Relaxed structures: Fm-3m Pd(100) on P-3m1 SnSe2(0001)

5 cells of Pd(100) on 3 of SnSe2(0001), with [001] along [11-20]; the film is strained by +2.2% and −1.6% in the plane and −0.2% along its normal. The learned potential PET-MAD placed the film on the substrate, for up to three pairs of terminations. DFT then relaxed up to 6 Å on each side of the interface, with the rest of the substrate held and the rest of the film rigid, and the same atoms of each slab alone.

The strained slab of Fm-3m Pd(100) alone (Pd30), relaxed in r2SCAN+rVV10:
30
Lattice="3.8345 0 0 -1.9172 9.9623 0 0 0 23.04" pbc="T T F"
Pd 0.051 1.88 6.721
Pd 1.968 3.871 6.722
Pd 0.049 5.862 6.723
Pd 1.966 7.855 6.724
Pd 0.05 9.849 6.723
Pd 1.969 1.879 8.636
Pd 0.05 3.87 8.634
Pd 1.966 5.863 8.636
Pd 0.048 7.856 8.634
Pd -1.866 9.851 8.635
Pd 0.05 1.879 10.56
Pd 1.966 3.871 10.559
Pd 0.049 5.864 10.559
Pd 1.966 7.857 10.558
Pd 0.05 9.848 10.561
Pd 1.968 1.878 12.483
Pd 0.05 3.871 12.483
Pd 1.968 5.863 12.483
Pd 0.05 7.856 12.483
Pd -1.867 9.848 12.483
Pd 0.051 1.877 14.406
Pd 1.968 3.87 14.406
Pd 0.05 5.862 14.406
Pd 1.968 7.854 14.406
Pd 0.051 9.847 14.406
Pd 1.968 1.876 16.319
Pd 0.05 3.869 16.319
Pd 1.968 5.861 16.319
Pd 0.05 7.854 16.319
Pd -1.867 9.846 16.319
